Relaxed structures: Hf3C2Si

One point defect at a time was put into Hf3C2Si: Si vacancy; Hf vacancy (6-fold site); B interstitial. The perfect cell has 36 atoms. Its lattice was held, and the atoms relaxed.

Hf3C2Si (P63/mmc), relaxed in PBEsol:
{"group": "P6_3/mmc", "cell": {"a": 3.265, "c": 18.494}, "sites": [["C", "4f", "1/3", "2/3", 0.5737], ["Hf", "2a", 0, 0, 0], ["Hf", "4f", "1/3", "2/3", 0.1383], ["Si", "2b", 0, 0, 0.25]]}

A neutral Si vacancy in Hf3C2Si (P63/mmc), 36-atom cell, relaxed in r2SCAN:
{"group": "P-62m", "cell": {"a": 5.705, "c": 18.54}, "sites": [["C", "6i", 0, 0.3329, 0.3218], ["C", "6i", 0, 0.6643, 0.1719], ["Hf", "2e", 0, 0, 0.2472], ["Hf", "4h", "1/3", "2/3", 0.2478], ["Hf", "6i", 0, 0.3377, 0.1082], ["Hf", "6i", 0, 0.6666, 0.3869], ["Si", "1b", 0, 0, 0.5], ["Si", "2c", "1/3", "2/3", 0], ["Si", "2d", "1/3", "2/3", 0.5]]}

A neutral Si vacancy in Hf3C2Si (P63/mmc), 36-atom cell, relaxed in PBEsol:
{"group": "P-62m", "cell": {"a": 5.655, "c": 18.494}, "sites": [["C", "6i", 0, 0.333, 0.3215], ["C", "6i", 0, 0.6644, 0.1724], ["Hf", "2e", 0, 0, 0.2473], ["Hf", "4h", "1/3", "2/3", 0.2478], ["Hf", "6i", 0, 0.337, 0.1087], ["Hf", "6i", 0, 0.6666, 0.3864], ["Si", "1b", 0, 0, 0.5], ["Si", "2c", "1/3", "2/3", 0], ["Si", "2d", "1/3", "2/3", 0.5]]}

A neutral Hf vacancy (6-fold site) in Hf3C2Si (P63/mmc), 36-atom cell, relaxed in r2SCAN:
{"group": "P-31m", "cell": {"a": 5.705, "c": 18.54}, "sites": [["C", "6k", 0, 0.3333, 0.574], ["C", "6k", 0, 0.3545, 0.9222], ["Hf", "1b", 0, 0, 0.5], ["Hf", "2c", "1/3", "2/3", 0], ["Hf", "2d", "1/3", "2/3", 0.5], ["Hf", "6k", 0, 0.3222, 0.136], ["Hf", "6k", 0, 0.3336, 0.3611], ["Si", "2e", 0, 0, 0.2514], ["Si", "4h", "1/3", "2/3", 0.2495]]}

A neutral Hf vacancy (6-fold site) in Hf3C2Si (P63/mmc), 36-atom cell, relaxed in PBEsol:
{"group": "P-31m", "cell": {"a": 5.655, "c": 18.494}, "sites": [["C", "6k", 0, 0.3333, 0.5737], ["C", "6k", 0, 0.3525, 0.9229], ["Hf", "1b", 0, 0, 0.5], ["Hf", "2c", "1/3", "2/3", 0], ["Hf", "2d", "1/3", "2/3", 0.5], ["Hf", "6k", 0, 0.3224, 0.1358], ["Hf", "6k", 0, 0.3337, 0.3616], ["Si", "2e", 0, 0, 0.2511], ["Si", "4h", "1/3", "2/3", 0.2492]]}

A neutral B interstitial in Hf3C2Si (P63/mmc), 36-atom cell, relaxed in r2SCAN:
{"group": "P-62m", "cell": {"a": 5.705, "c": 18.54}, "sites": [["B", "1a", 0, 0, 0], ["C", "2e", 0, 0, 0.1775], ["C", "4h", "1/3", "2/3", 0.1745], ["C", "6i", 0, 0.6669, 0.3236], ["Hf", "2e", 0, 0, 0.3884], ["Hf", "4h", "1/3", "2/3", 0.3883], ["Hf", "6i", 0, 0.3348, 0.2485], ["Hf", "6i", 0, 0.6732, 0.109], ["Si", "3f", 0, 0.3594, 0], ["Si", "3g", 0, 0.334, 0.5]]}

A neutral B interstitial in Hf3C2Si (P63/mmc), 36-atom cell, relaxed in PBEsol:
{"group": "P-62m", "cell": {"a": 5.655, "c": 18.494}, "sites": [["B", "1a", 0, 0, 0], ["C", "2e", 0, 0, 0.1776], ["C", "4h", "1/3", "2/3", 0.1746], ["C", "6i", 0, 0.6668, 0.3229], ["Hf", "2e", 0, 0, 0.3876], ["Hf", "4h", "1/3", "2/3", 0.3876], ["Hf", "6i", 0, 0.3349, 0.2485], ["Hf", "6i", 0, 0.6734, 0.1094], ["Si", "3f", 0, 0.3621, 0], ["Si", "3g", 0, 0.3334, 0.5]]}
